Relaxed crystal structures

NO2 (P21/m), relaxed in rev-vdW-DF2:
{"group": "P2_1/m", "cell": {"a": 6.141, "b": 5.151, "c": 4.761, "beta": 84.12}, "sites": [["N", "2e", 0.2764, 0.25, 0.9358], ["O", "2e", 0.3524, 0.25, 0.6826], ["O", "4f", 0.2347, 0.4615, 0.0686], ["N", "2e", 0.2913, 0.75, 0.7151], ["O", "2e", 0.1467, 0.75, 0.5933]]}

NO2 (Pnma), relaxed in rev-vdW-DF2:
{"group": "Pnma", "cell": {"a": 7.753, "b": 5.515, "c": 7.268}, "sites": [["N", "4c", 0.8407, 0.25, 0.8451], ["O", "4c", 0.9227, 0.25, 0.6998], ["O", "8d", 0.7972, 0.0531, 0.9257], ["N", "4c", 0.532, 0.25, 0.3255], ["O", "4c", 0.5138, 0.25, 0.1743]]}

NO2 (R-3), relaxed in rev-vdW-DF2:
{"group": "R-3", "cell": {"a": 5.31, "c": 18.903}, "sites": [["N", "6c", 0, 0, 0.095], ["O", "18f", 0.198, 0.264, 0.0949], ["N", "6c", 0, 0, 0.2589], ["O", "6c", 0, 0, 0.3177]]}

NO2 (P1), relaxed in rev-vdW-DF2:
{"group": "P1", "cell": {"a": 3.979, "b": 3.733, "c": 5.467, "alpha": 80.02, "beta": 88.56, "gamma": 79.5}, "sites": [["N", "1a", 0, 0, 0], ["O", "1a", 0.8665, 0.0814, 0.2033], ["O", "1a", 0.2639, 0.7422, 0.0164], ["O", "1a", -0.1178, 0.1624, 0.7969], ["N", "1a", 0.2154, 0.6279, 0.4051], ["O", "1a", 0.4178, 0.7209, 0.503]]}

NO2 (Pnma), relaxed in rev-vdW-DF2:
{"group": "Pnma", "cell": {"a": 9.605, "b": 5.167, "c": 6.043}, "sites": [["N", "4c", 0.2122, 0.25, 0.3157], ["O", "4c", 0.084, 0.25, 0.3486], ["O", "8d", 0.2796, 0.461, 0.2976], ["N", "4c", 0.1046, 0.75, 0.313], ["O", "4c", 0.0481, 0.75, 0.1527]]}

NO2 (P-1), relaxed in rev-vdW-DF2:
{"group": "P-1", "cell": {"a": 5.811, "b": 5.826, "c": 9.17, "alpha": 80.87, "beta": 105.1, "gamma": 88.62}, "sites": [["N", "2i", 0.2681, 0.9603, 0.2189], ["N", "2i", 0.7613, 0.4278, 0.2176], ["O", "2i", 0.1021, 0.1126, 0.1463], ["O", "2i", 0.3702, 0.8455, 0.1426], ["O", "2i", 0.5991, 0.3158, 0.146], ["O", "2i", 0.8597, 0.5787, 0.1401], ["O", "2i", 0.3323, 0.9208, 0.3626], ["O", "2i", 0.8268, 0.3949, 0.3612], ["N", "2i", 0.7596, 0.9245, 0.23], ["N", "2i", 0.2524, 0.4537, 0.2296], ["O", "2i", 0.813, 0.8926, 0.3574], ["O", "2i", 0.3058, 0.42, 0.3571]]}

NO2 (P21), relaxed in rev-vdW-DF2:
{"group": "P2_1", "cell": {"a": 6.796, "b": 5.753, "c": 5.788, "beta": 136.52}, "sites": [["N", "2a", 0.4159, 0, 0.2117], ["O", "2a", 0.1777, 0.0838, -0.0392], ["O", "2a", 0.5655, 0.8986, 0.1885], ["O", "2a", 0.5152, 0.0129, 0.5025], ["N", "2a", 1.1958, 1.072, 0.4844], ["O", "2a", 0.9855, 1.114, 0.2263]]}

NO2 (C2221), relaxed in rev-vdW-DF2:
{"group": "C222_1", "cell": {"a": 9.475, "b": 5.869, "c": 5.761}, "sites": [["N", "4a", 0.7989, 0, 0], ["O", "4a", 0.9289, 0, 0], ["O", "8c", 0.7274, 0.8478, 0.1081], ["N", "4a", 0.3189, 0, 0], ["O", "4a", 0.4359, 0, 0]]}

NO2 (P-1), relaxed in rev-vdW-DF2:
{"group": "P-1", "cell": {"a": 5.888, "b": 5.302, "c": 4.983, "alpha": 92.8, "beta": 85.33, "gamma": 92.33}, "sites": [["N", "2i", 0.2618, 0.1968, 0.9526], ["O", "2i", 0.2992, 0.1952, 0.6943], ["O", "2i", 0.2485, 0.398, 0.0855], ["O", "2i", 0.2371, -0.0161, 0.0617], ["N", "2i", 0.3148, 0.7996, 0.6651], ["O", "2i", 0.1624, 0.714, 0.572]]}
